Relaxed structures from a DFT study of interstitial O in amorphous InGaZnO4

They can include metastable forms and reference structures, such as a clean host or a free molecule. Learned potentials proposed many of the starting structures, and made any amorphous part.

A periodic cell (Ga24In24O97Zn24), relaxed in r2SCAN:
169
Lattice="12.9591 0 0 0 12.9591 0 0 0 12.9591" pbc="T T T"
O 7.549 0.435 0.151
O 10.409 0.626 0.185
Zn 1.15 10.181 0.219
O 3.325 5.795 0.304
In 5.37 6.171 0.377
In 10.245 2.662 0.565
Zn 11.236 9.769 0.591
Zn 8.728 8.236 0.758
In 12.009 6.871 0.933
O 0.491 0.926 1.042
Zn 11.867 12.746 0.997
O 7.615 6.755 1.187
O 2.743 9.72 1.189
O 9.605 4.516 1.254
O 12.588 10.974 1.336
O 6.617 2.56 1.501
O 10.45 8.22 1.485
In 2.516 4.308 1.569
In 4.374 11.026 1.6
O 3.567 12.943 1.608
O 6.107 9.598 1.698
O 8.965 11.461 1.713
Ga 7.087 0.841 1.901
O 3.995 2.966 2.024
Zn 1.719 12.707 2.019
O 5.598 5.366 2.269
O 0.734 7.061 2.276
O 0.614 3.948 2.378
Ga 7.384 10.812 2.363
O 6.205 12.273 2.484
O 10.935 2.514 2.582
In 2.263 8.349 2.64
Ga 5.632 3.551 2.708
Ga 3.682 1.374 2.826
O 11.454 5.923 2.942
Ga 7.514 6.18 2.967
O 8.482 1.039 3.097
In 12.873 2.021 3.051
O 4.128 7.726 3.098
O 11.758 12.795 3.093
Ga 12.642 11.195 3.234
Zn 9.867 12.617 3.163
In 10.089 4.277 3.316
Ga 0.376 5.547 3.265
O 1.479 11.307 3.335
O 1.928 1.296 3.461
O 2.789 5.264 3.524
O 8.007 4.476 3.604
Zn 10.47 7.576 3.578
Ga 4.538 6.019 3.85
O 4.239 10.712 3.808
In 5.552 9.03 3.935
O 10.517 9.529 3.906
O 5.068 1.373 4.048
O 7.484 9.951 3.952
O 6.273 6.946 4.145
O 8.727 7.077 4.181
O 11.941 9.765 4.16
Zn 5.151 12.371 4.429
O 5.309 4.136 4.483
O 1.885 8.89 4.659
Ga 2.483 10.821 4.903
In 8.016 1.042 5.06
O 12.935 1.749 5.146
O 0.515 5.417 5.081
Zn 9.008 10.221 5.06
O 9.499 12.094 5.114
Zn 7.143 4.463 5.32
Ga 1.757 1.164 5.421
O 10.81 4.053 5.369
O 3.069 12.633 5.372
In 2.416 4.739 5.615
O 11.364 7.237 5.561
Ga 7.447 7.577 5.581
O 3.997 6.249 5.737
O 6.643 12.586 5.705
In 4.866 2.53 5.93
O 2.759 2.7 5.873
Ga 11.836 5.46 5.917
In 12.954 8.928 5.896
O 0.702 10.937 5.974
O 7.045 2.637 6.051
O 5.939 8.681 6.053
Zn 11.436 2.3 6.206
In 3.089 8.085 6.324
O 8.719 8.814 6.439
O 9.545 1.477 6.545
O 3.423 10.159 6.546
O 7.091 5.968 6.593
Ga 9.907 12.583 6.848
Ga 10.285 7.912 6.921
O 1.229 7.914 7.213
O 1.402 0.397 7.26
O 11.381 9.348 7.286
Ga 5.335 5.997 7.387
Ga 0.154 11.937 7.359
In 3.374 12.157 7.433
O 4.717 1.016 7.469
O 4.819 4.18 7.528
Ga 6.303 12.806 7.474
O 11.547 12.846 7.567
Zn 8.087 2.396 7.708
O 2.067 5.057 7.718
O 12.18 5.494 7.711
O 4.304 7.463 8.017
In 5.368 9.437 7.982
O 8.806 11.709 8.027
O 12.441 2.484 8.117
O 9.665 6.78 8.193
O 5.303 11.479 8.155
Zn 8.592 9.793 8.27
Zn 8.092 5.687 8.457
Zn 1.372 1.774 8.62
O 7.133 0.951 8.666
Ga 3.354 4.205 8.682
In 0.849 6.537 8.672
O 8.365 3.827 8.873
Ga 12.17 4.102 8.867
O 7.077 9.076 9.15
O 0.045 11.111 9.076
Zn 11.618 1.009 9.227
O 6.258 6.091 9.16
Zn 11.844 9.565 9.159
O 2.956 2.539 9.323
O 2.689 12.27 9.378
In 4.881 1.549 9.553
Zn 8.544 12.941 9.603
O 9.872 1.409 9.813
O 12.303 7.717 9.814
O 9.929 9.283 9.826
O 4.156 9.462 9.813
O 10.809 4.396 10.092
In 4.037 7.432 10.144
Ga 9.389 3.149 10.227
O 0.449 4.684 10.151
O 3.876 5.192 10.205
In 10.331 7.044 10.174
Ga 1.088 12.051 10.258
O 0.348 0.84 10.399
Zn 5.925 4.652 10.402
O 1.996 7.09 10.442
Zn 7.043 7.637 10.406
O 5.942 2.791 10.741
O 8.471 6.425 10.801
In 3.839 11.207 10.834
O 4.965 12.955 10.83
O 8.185 11.81 11.149
Ga 9.043 10.136 11.182
Zn 0.489 7.708 11.44
Ga 12.045 4.818 11.611
In 2.209 5.146 11.557
O 1.807 11.273 11.734
O 5.454 7.612 11.776
Zn 6.361 12.435 11.935
O 8.79 3.217 11.962
In 0.683 1.975 12.21
O 10.782 6.17 12.171
O 7.951 9.053 12.193
O 11.927 3.128 12.332
O 6.554 4.843 12.306
O 10.291 10.879 12.328
Zn 6.779 2.822 12.48
O 0.379 5.873 12.52
O 5.127 10.945 12.531
O 2.116 3.338 12.591
In 8.617 5.369 12.622
Zn 6.039 9.263 12.669
O 12.805 8.713 12.862
Ga 9.119 12.302 12.917

A periodic cell (Ga24In24O97Zn24), relaxed in HSE06:
169
Lattice="12.9591 0 0 0 12.9591 0 0 0 12.9591" pbc="T T T"
O 7.525 0.439 0.153
O 10.393 0.629 0.206
Zn 1.155 10.172 0.217
O 3.34 5.771 0.286
In 5.375 6.147 0.354
In 10.267 2.664 0.55
Zn 11.252 9.77 0.581
Zn 8.735 8.221 0.749
In 12.026 6.882 0.923
O 0.489 0.927 1.042
Zn 11.862 12.754 1.012
O 9.609 4.496 1.238
O 7.626 6.741 1.182
O 2.724 9.725 1.227
O 12.595 10.973 1.344
O 6.603 2.565 1.509
O 10.464 8.215 1.467
In 2.523 4.312 1.558
In 4.356 11.022 1.605
O 3.556 12.932 1.622
O 6.079 9.617 1.703
O 8.928 11.478 1.719
Ga 7.087 0.851 1.907
O 3.981 2.96 2.011
Zn 1.711 12.711 2.043
O 5.585 5.378 2.255
O 0.74 7.064 2.277
O 0.637 3.95 2.378
Ga 7.351 10.829 2.368
O 6.19 12.295 2.486
O 10.964 2.53 2.561
Ga 5.605 3.566 2.687
In 2.257 8.352 2.666
Ga 3.676 1.374 2.824
O 11.463 5.918 2.924
Ga 7.523 6.204 2.966
O 8.467 1.047 3.116
In 12.886 2.034 3.054
O 4.112 7.743 3.14
O 11.739 12.788 3.087
Ga 12.629 11.196 3.235
Zn 9.846 12.613 3.175
In 10.109 4.273 3.295
Ga 0.381 5.546 3.253
O 1.457 11.323 3.368
O 1.928 1.302 3.464
O 2.804 5.258 3.518
O 8.054 4.524 3.61
Zn 10.483 7.567 3.579
Ga 4.539 6.029 3.849
O 4.232 10.716 3.813
O 10.546 9.521 3.913
In 5.54 9.04 3.951
O 7.452 9.972 3.954
O 5.037 1.374 4.061
O 6.27 6.949 4.137
O 8.713 7.141 4.158
O 11.912 9.818 4.22
Zn 5.15 12.375 4.426
O 5.318 4.133 4.466
O 1.869 8.891 4.67
Ga 2.475 10.819 4.914
Zn 9.002 10.196 5.041
In 8.01 1.039 5.07
O 12.944 1.745 5.136
O 0.527 5.408 5.065
O 9.486 12.076 5.12
O 10.833 4.05 5.347
Zn 7.143 4.457 5.297
Ga 1.764 1.171 5.425
O 3.056 12.628 5.391
In 2.423 4.747 5.607
O 11.367 7.223 5.563
Ga 7.446 7.584 5.574
O 3.988 6.258 5.736
O 6.635 12.608 5.711
In 4.866 2.534 5.925
O 2.768 2.714 5.859
Ga 11.855 5.452 5.907
In 0 8.938 5.916
O 7.04 2.637 6.045
O 0.719 10.924 6.019
O 5.95 8.684 6.053
Zn 11.442 2.294 6.199
In 3.084 8.082 6.332
O 8.732 8.8 6.444
O 9.54 1.462 6.531
O 3.422 10.143 6.543
O 7.094 5.971 6.576
Ga 9.91 12.574 6.841
Ga 10.293 7.893 6.924
O 1.231 7.9 7.208
O 1.405 0.406 7.267
O 11.391 9.316 7.299
Ga 5.349 6 7.388
Ga 0.158 11.952 7.37
In 3.368 12.143 7.431
O 4.708 1.029 7.484
O 4.814 4.194 7.515
Ga 6.274 12.823 7.471
O 11.554 12.863 7.54
Zn 8.081 2.381 7.706
O 2.067 5.063 7.709
O 12.188 5.486 7.701
O 4.322 7.463 8.02
In 5.376 9.434 7.981
O 8.859 11.689 8.045
O 12.442 2.491 8.129
O 5.292 11.47 8.113
O 9.671 6.783 8.214
Zn 8.601 9.779 8.276
Zn 8.109 5.663 8.419
Zn 1.371 1.778 8.631
O 7.145 0.929 8.654
Ga 3.355 4.215 8.669
In 0.846 6.534 8.665
O 8.398 3.813 8.859
Ga 12.172 4.108 8.869
O 6.29 6.07 9.148
O 7.073 9.069 9.142
O 0.013 11.139 9.09
Zn 11.624 1.005 9.22
Zn 11.835 9.568 9.166
O 2.96 2.554 9.316
O 2.679 12.237 9.366
In 4.853 1.545 9.568
Zn 8.557 12.926 9.596
O 9.883 1.398 9.821
O 12.296 7.711 9.81
O 4.167 9.461 9.811
O 9.925 9.284 9.858
O 10.821 4.378 10.098
O 0.45 4.701 10.146
In 4.024 7.442 10.14
Ga 9.405 3.138 10.223
O 3.873 5.202 10.192
In 10.327 7.058 10.188
Ga 1.086 12.05 10.262
O 0.365 0.842 10.418
Zn 5.916 4.643 10.399
O 1.999 7.085 10.428
Zn 7.037 7.618 10.389
O 5.925 2.779 10.736
In 3.829 11.195 10.83
O 4.961 12.93 10.803
O 8.487 6.463 10.856
Ga 9.038 10.144 11.206
O 8.185 11.816 11.162
Zn 0.478 7.685 11.428
In 2.214 5.144 11.548
Ga 12.056 4.819 11.609
O 1.81 11.254 11.721
O 5.441 7.602 11.772
Zn 6.347 12.418 11.934
O 8.8 3.213 11.953
In 0.687 1.977 12.223
O 10.807 6.168 12.165
O 7.942 9.082 12.221
O 11.942 3.13 12.329
O 6.563 4.833 12.297
O 10.279 10.889 12.351
Zn 6.791 2.81 12.471
O 0.391 5.872 12.519
O 5.099 10.94 12.532
O 2.108 3.344 12.578
In 8.621 5.354 12.625
Zn 6.028 9.261 12.673
O 12.815 8.71 12.849
Ga 9.103 12.313 12.928

A periodic cell (Ga24In24O97Zn24, charge -1, net moment 1 μB), relaxed in r2SCAN:
169
Lattice="12.9591 0 0 0 12.9591 0 0 0 12.9591" pbc="T T T"
Ga 9.184 12.314 0.042
O 7.595 0.392 0.176
O 10.486 0.654 0.153
Zn 1.083 10.209 0.189
O 3.326 5.815 0.306
In 5.38 6.217 0.411
In 10.235 2.655 0.576
O 7.53 9.893 0.647
Zn 8.696 8.33 0.701
Zn 11.205 9.792 0.66
In 11.952 6.905 0.958
O 0.484 0.945 1.106
Zn 11.856 12.749 1.106
O 7.634 6.758 1.161
O 2.649 9.709 1.174
O 9.588 4.491 1.255
O 12.583 10.984 1.353
O 6.559 2.522 1.493
In 2.503 4.34 1.593
O 10.419 8.285 1.589
In 4.275 11.009 1.64
O 5.454 9.1 1.746
O 3.495 12.926 1.666
Ga 7.059 0.805 1.907
O 9.193 11.657 1.868
O 3.949 2.949 2.074
Zn 1.637 12.66 2.121
O 0.764 6.993 2.227
Ga 7.575 10.839 2.221
O 5.535 5.379 2.282
O 0.605 3.939 2.425
O 6.221 12.157 2.382
O 10.901 2.472 2.633
Ga 5.601 3.568 2.676
In 2.172 8.394 2.657
Ga 3.649 1.354 2.874
O 11.433 5.969 2.959
Ga 7.606 6.32 2.977
O 8.414 1.102 3.131
In 12.864 2.014 3.089
O 3.997 7.706 3.241
O 11.846 12.727 3.204
In 10.107 4.309 3.308
Ga 0.319 5.549 3.278
Ga 12.555 10.987 3.295
O 1.425 11.195 3.338
Zn 9.952 12.806 3.277
O 1.903 1.27 3.524
O 8.058 4.622 3.64
O 2.799 5.218 3.573
Zn 10.574 7.872 3.622
O 7.381 9.944 3.782
O 4.183 10.721 3.848
Ga 4.541 5.993 3.884
O 11.838 9.443 3.947
In 5.468 9.025 3.974
O 5.068 1.299 4.079
O 6.287 6.97 4.147
O 8.776 7.305 4.139
O 5.333 4.107 4.48
Zn 5.106 12.331 4.46
O 1.862 8.87 4.691
Ga 2.408 10.822 4.935
In 7.962 1.05 5.08
O 0.474 5.469 5.102
O 9.424 12.111 5.136
O 12.915 1.793 5.191
Zn 7.142 4.501 5.32
O 10.786 4.08 5.373
Zn 8.154 10.644 5.366
O 3.03 12.624 5.401
Ga 1.723 1.165 5.47
In 2.372 4.748 5.639
O 11.244 7.253 5.61
Ga 7.489 7.646 5.571
In 12.862 8.936 5.748
O 6.709 12.39 5.688
O 3.998 6.254 5.764
O 2.744 2.702 5.901
Ga 11.778 5.508 5.938
O 0.591 10.978 5.879
In 4.85 2.529 5.952
O 6.022 8.819 6.042
O 7.03 2.644 6.05
Zn 11.408 2.362 6.219
In 2.982 8.068 6.369
O 8.675 8.988 6.419
O 9.541 1.492 6.544
O 7.107 6.028 6.591
O 3.342 10.157 6.585
Ga 9.866 12.602 6.866
Ga 10.238 8.067 6.957
O 1.095 7.919 7.189
O 11.416 9.447 7.215
O 1.359 0.38 7.279
Ga 0.112 11.915 7.333
O 4.794 0.951 7.42
Ga 5.34 6.006 7.383
In 3.399 12.161 7.447
O 4.806 4.186 7.522
Ga 6.44 12.689 7.514
Zn 8.077 2.391 7.704
O 2.051 5.094 7.736
O 12.119 5.472 7.73
O 11.465 12.736 7.68
O 8.514 11.809 7.891
O 4.284 7.491 7.999
In 5.356 9.402 8.021
O 12.424 2.458 8.13
O 5.32 11.44 8.151
O 9.594 7.01 8.285
Zn 8.54 9.848 8.307
Zn 8.135 5.718 8.544
Zn 1.367 1.761 8.647
O 7.098 0.983 8.692
Ga 3.341 4.214 8.687
In 0.763 6.559 8.689
O 8.399 3.824 8.822
Ga 12.15 4.079 8.886
O 0.183 11.097 9.034
Zn 11.935 9.588 9.076
O 6.192 6.102 9.153
O 7.063 9.036 9.172
Zn 11.591 1.01 9.264
O 2.988 2.519 9.274
O 2.755 12.374 9.409
In 4.919 1.503 9.529
O 10.027 9.646 9.612
Zn 8.474 12.954 9.667
O 9.825 1.385 9.813
O 12.216 7.759 9.851
O 4.137 9.458 9.852
O 10.824 4.268 10.14
O 0.428 4.72 10.146
In 4.047 7.415 10.144
Ga 9.341 3.141 10.234
O 3.838 5.199 10.222
Ga 1.126 12.094 10.241
In 10.16 7.314 10.338
O 0.344 0.863 10.421
Zn 5.909 4.669 10.417
O 1.973 7.126 10.435
Zn 7.149 7.586 10.441
O 8.444 6.092 10.622
O 5.909 2.803 10.733
O 5.082 12.905 10.816
In 3.85 11.224 10.855
Ga 9.188 10.176 11.153
O 8.185 11.75 11.15
Zn 0.447 7.729 11.44
Ga 11.986 4.849 11.608
In 2.163 5.184 11.576
O 8.772 8.469 11.673
O 1.806 11.289 11.719
O 5.54 7.623 11.761
O 8.749 3.177 11.975
Zn 6.402 12.321 12.007
O 10.715 6.188 12.195
In 0.652 1.992 12.273
O 6.512 4.842 12.337
O 11.94 3.188 12.419
O 10.326 10.933 12.378
Zn 6.747 2.827 12.474
O 0.322 5.913 12.504
O 2.092 3.37 12.613
In 8.601 5.358 12.61
O 5.055 10.944 12.594
Zn 5.903 9.226 12.756
O 12.743 8.723 12.866

A periodic cell (Ga24In24O97Zn24, charge -1, net moment 1 μB), relaxed in HSE06:
169
Lattice="12.9591 0 0 0 12.9591 0 0 0 12.9591" pbc="T T T"
Ga 9.168 12.326 0.045
O 7.574 0.398 0.172
O 10.468 0.66 0.179
Zn 1.107 10.196 0.198
O 3.335 5.796 0.291
In 5.383 6.183 0.392
In 10.256 2.662 0.571
Zn 11.231 9.796 0.637
Zn 8.694 8.328 0.704
O 7.484 9.861 0.674
In 11.969 6.918 0.95
O 0.474 0.959 1.111
Zn 11.852 12.757 1.12
O 9.585 4.477 1.245
O 7.646 6.742 1.16
O 2.655 9.71 1.218
O 12.598 10.987 1.35
O 6.549 2.525 1.504
In 2.512 4.345 1.587
O 10.436 8.29 1.57
In 4.262 11.027 1.646
O 3.476 12.929 1.674
O 5.467 9.129 1.751
Ga 7.064 0.812 1.908
O 9.147 11.663 1.861
O 3.939 2.947 2.059
Zn 1.623 12.675 2.144
O 0.771 7.005 2.231
Ga 7.539 10.843 2.217
O 5.514 5.384 2.271
O 0.627 3.948 2.42
O 6.204 12.175 2.37
O 10.928 2.502 2.619
Ga 5.578 3.577 2.667
In 2.186 8.381 2.685
Ga 3.639 1.361 2.871
O 11.445 5.969 2.936
Ga 7.623 6.343 2.979
O 8.405 1.094 3.148
In 12.874 2.04 3.09
O 11.819 12.707 3.196
In 10.124 4.319 3.292
Ga 0.327 5.554 3.267
O 3.999 7.727 3.287
Ga 12.548 10.982 3.288
Zn 9.926 12.766 3.288
O 1.407 11.215 3.364
O 1.9 1.284 3.526
O 2.811 5.214 3.569
Zn 10.583 7.881 3.613
O 8.098 4.663 3.65
O 7.345 9.975 3.792
O 4.184 10.731 3.846
Ga 4.538 6.01 3.883
In 5.456 9.036 4.002
O 11.837 9.451 3.966
O 5.037 1.305 4.087
O 6.291 6.975 4.138
O 8.769 7.354 4.127
O 5.339 4.104 4.468
Zn 5.113 12.338 4.455
O 1.848 8.877 4.699
Ga 2.395 10.824 4.944
In 7.963 1.058 5.089
O 0.484 5.457 5.086
O 9.422 12.095 5.148
O 12.918 1.787 5.18
Zn 7.14 4.502 5.302
O 10.808 4.082 5.354
Zn 8.191 10.611 5.359
O 3.013 12.624 5.415
Ga 1.727 1.174 5.473
In 2.381 4.757 5.632
O 11.246 7.24 5.61
Ga 7.484 7.643 5.569
O 6.707 12.431 5.693
O 3.989 6.261 5.769
In 12.863 8.946 5.76
In 4.848 2.533 5.947
O 2.75 2.716 5.888
Ga 11.797 5.503 5.93
O 0.596 10.968 5.915
O 7.023 2.646 6.046
O 6.028 8.815 6.05
Zn 11.413 2.364 6.21
In 2.982 8.072 6.369
O 8.682 8.968 6.429
O 9.533 1.485 6.534
O 7.104 6.031 6.58
O 3.334 10.15 6.574
Ga 9.864 12.602 6.868
Ga 10.244 8.041 6.958
O 1.102 7.907 7.181
O 11.417 9.417 7.221
O 1.358 0.392 7.284
Ga 0.115 11.931 7.344
O 4.779 0.961 7.432
Ga 5.348 6.008 7.383
In 3.391 12.15 7.442
O 4.801 4.196 7.514
Ga 6.4 12.713 7.503
Zn 8.062 2.388 7.706
O 2.05 5.092 7.729
O 12.131 5.467 7.723
O 11.469 12.754 7.661
O 8.544 11.796 7.901
O 4.297 7.497 8
In 5.373 9.396 8.03
O 12.427 2.466 8.144
O 5.308 11.428 8.105
O 9.599 7.009 8.302
Zn 8.554 9.838 8.314
Zn 8.149 5.704 8.557
O 7.095 0.969 8.683
Zn 1.369 1.762 8.659
Ga 3.341 4.219 8.676
In 0.766 6.558 8.678
O 8.424 3.81 8.824
Ga 12.156 4.088 8.889
O 0.152 11.121 9.049
O 6.207 6.087 9.147
Zn 11.93 9.587 9.076
O 7.067 9.036 9.177
Zn 11.596 1.01 9.261
O 2.996 2.526 9.27
O 2.742 12.34 9.395
In 4.905 1.501 9.538
O 10.029 9.642 9.633
Zn 8.479 12.938 9.652
O 9.831 1.371 9.823
O 12.211 7.752 9.846
O 4.163 9.453 9.864
O 10.838 4.251 10.146
O 0.429 4.736 10.145
In 4.035 7.417 10.134
Ga 9.358 3.127 10.236
O 3.831 5.206 10.211
Ga 1.123 12.092 10.249
In 10.157 7.325 10.348
O 0.358 0.863 10.445
Zn 5.897 4.66 10.418
O 1.976 7.122 10.42
Zn 7.144 7.577 10.44
O 8.455 6.102 10.64
O 5.892 2.792 10.736
In 3.837 11.216 10.847
O 5.072 12.884 10.787
Ga 9.187 10.181 11.165
O 8.182 11.75 11.159
Zn 0.435 7.709 11.425
Ga 11.992 4.852 11.607
In 2.164 5.184 11.571
O 8.776 8.477 11.679
O 1.814 11.27 11.709
O 5.52 7.605 11.761
O 8.762 3.175 11.971
Zn 6.386 12.316 12
O 10.731 6.191 12.191
In 0.654 1.998 12.287
O 6.527 4.835 12.329
O 11.95 3.19 12.415
O 10.311 10.944 12.391
Zn 6.763 2.821 12.47
O 0.328 5.913 12.504
O 2.084 3.378 12.603
In 8.611 5.35 12.609
O 5.026 10.95 12.595
Zn 5.87 9.23 12.725
O 12.762 8.721 12.856

A periodic cell (Ga24In24O97Zn24, charge -2), relaxed in r2SCAN:
169
Lattice="12.9591 0 0 0 12.9591 0 0 0 12.9591" pbc="T T T"
Ga 9.126 12.22 0.115
O 7.574 0.378 0.167
O 10.408 0.616 0.222
Zn 1.094 10.202 0.199
O 3.317 5.803 0.307
In 5.37 6.205 0.399
O 7.742 10.041 0.366
In 10.208 2.631 0.584
Zn 11.214 9.783 0.645
Zn 8.715 8.365 0.653
In 11.96 6.899 0.961
O 0.458 0.934 1.099
Zn 11.833 12.731 1.096
O 7.636 6.804 1.162
O 2.655 9.685 1.179
O 9.568 4.48 1.255
O 12.585 10.975 1.355
O 6.583 2.515 1.501
In 2.509 4.321 1.598
O 10.426 8.278 1.579
In 4.25 11.022 1.638
O 3.469 12.933 1.659
O 5.704 9.499 1.842
Ga 7.106 0.789 1.912
O 9.062 11.607 1.926
O 3.956 2.928 2.06
Ga 7.381 10.678 2.118
Zn 1.618 12.667 2.123
O 0.767 6.987 2.233
O 5.516 5.367 2.267
O 0.6 3.931 2.41
O 6.218 12.205 2.433
O 10.915 2.506 2.625
Ga 5.604 3.558 2.667
In 2.19 8.374 2.671
Ga 3.641 1.343 2.887
O 11.438 5.967 2.959
Ga 7.628 6.341 2.974
O 8.466 1.14 3.124
In 12.853 2.007 3.088
O 11.82 12.72 3.194
In 10.107 4.318 3.307
Ga 0.328 5.536 3.277
O 3.991 7.681 3.275
Ga 12.55 10.99 3.3
O 1.415 11.209 3.342
Zn 9.914 12.714 3.259
O 1.889 1.286 3.521
O 8.06 4.637 3.636
O 2.788 5.186 3.579
Zn 10.573 7.884 3.618
O 7.412 9.923 3.805
Ga 4.53 5.985 3.881
In 5.454 9.031 3.92
O 4.159 10.754 3.892
O 11.825 9.449 3.956
O 5.046 1.299 4.096
O 6.293 6.957 4.132
O 8.786 7.307 4.151
Zn 5.25 12.309 4.357
O 5.331 4.101 4.47
O 1.853 8.891 4.689
Ga 2.42 10.848 4.934
In 8.005 1.09 5.068
O 0.468 5.453 5.102
O 12.902 1.794 5.194
O 9.488 12.11 5.156
Zn 7.13 4.522 5.31
Zn 8.273 10.627 5.296
O 10.777 4.09 5.383
O 2.968 12.65 5.423
Ga 1.706 1.166 5.483
In 2.367 4.739 5.65
O 11.242 7.258 5.612
Ga 7.458 7.666 5.558
O 6.759 12.444 5.672
O 3.993 6.228 5.771
In 12.865 8.946 5.756
In 4.851 2.516 5.945
O 2.738 2.699 5.916
Ga 11.776 5.517 5.941
O 0.57 10.988 5.882
O 7.039 2.667 6.041
O 5.955 8.776 6.027
Zn 11.408 2.376 6.227
In 3.004 8.077 6.334
O 8.656 8.988 6.427
O 9.551 1.504 6.554
O 7.094 6.039 6.595
O 3.321 10.164 6.604
Ga 9.868 12.614 6.888
Ga 10.223 8.07 6.953
O 1.113 7.899 7.161
O 11.411 9.439 7.219
O 1.331 0.395 7.309
Ga 0.11 11.917 7.346
O 4.805 0.955 7.42
Ga 5.324 6.008 7.38
In 3.414 12.174 7.438
O 4.814 4.18 7.533
Ga 6.481 12.683 7.499
Zn 8.066 2.404 7.701
O 12.13 5.484 7.733
O 11.459 12.728 7.717
O 2.046 5.074 7.752
O 8.498 11.828 7.888
O 4.261 7.48 8
In 5.342 9.398 8.002
O 12.421 2.469 8.136
O 5.341 11.439 8.114
O 9.593 7 8.28
Zn 8.521 9.871 8.323
Zn 8.11 5.732 8.532
O 7.105 0.995 8.688
Zn 1.374 1.768 8.664
Ga 3.351 4.21 8.698
In 0.782 6.571 8.682
O 8.394 3.84 8.813
Ga 12.156 4.091 8.887
O 0.184 11.082 9.04
Zn 11.897 9.605 9.089
O 6.171 6.114 9.166
O 7.05 9.015 9.158
Zn 11.596 1.019 9.274
O 2.998 2.517 9.292
O 2.756 12.358 9.402
In 4.944 1.502 9.52
O 10.008 9.697 9.608
Zn 8.483 0.017 9.682
O 9.829 1.414 9.801
O 12.219 7.758 9.846
O 4.129 9.453 9.83
O 10.822 4.295 10.132
Ga 9.338 3.164 10.228
O 0.43 4.708 10.158
O 3.843 5.196 10.235
In 4.071 7.416 10.151
Ga 1.131 12.084 10.24
In 10.174 7.267 10.323
O 0.346 0.856 10.427
Zn 5.929 4.668 10.419
O 1.983 7.124 10.436
Zn 7.163 7.596 10.461
O 8.431 6.06 10.616
O 5.917 2.804 10.739
In 3.856 11.216 10.846
O 5.096 12.896 10.789
O 8.185 11.749 11.112
Ga 9.174 10.17 11.187
Zn 0.45 7.723 11.434
Ga 11.985 4.831 11.618
In 2.161 5.176 11.575
O 8.848 8.411 11.62
O 1.806 11.283 11.722
O 5.554 7.661 11.806
O 8.748 3.179 11.969
Zn 6.41 12.283 11.985
O 10.718 6.165 12.202
In 0.645 1.984 12.276
O 6.516 4.835 12.347
O 11.914 3.157 12.404
O 10.356 10.945 12.372
Zn 6.755 2.807 12.482
O 0.321 5.901 12.508
O 2.085 3.361 12.613
In 8.599 5.361 12.614
O 5.035 10.944 12.573
Zn 5.984 9.266 12.837
O 12.755 8.712 12.865
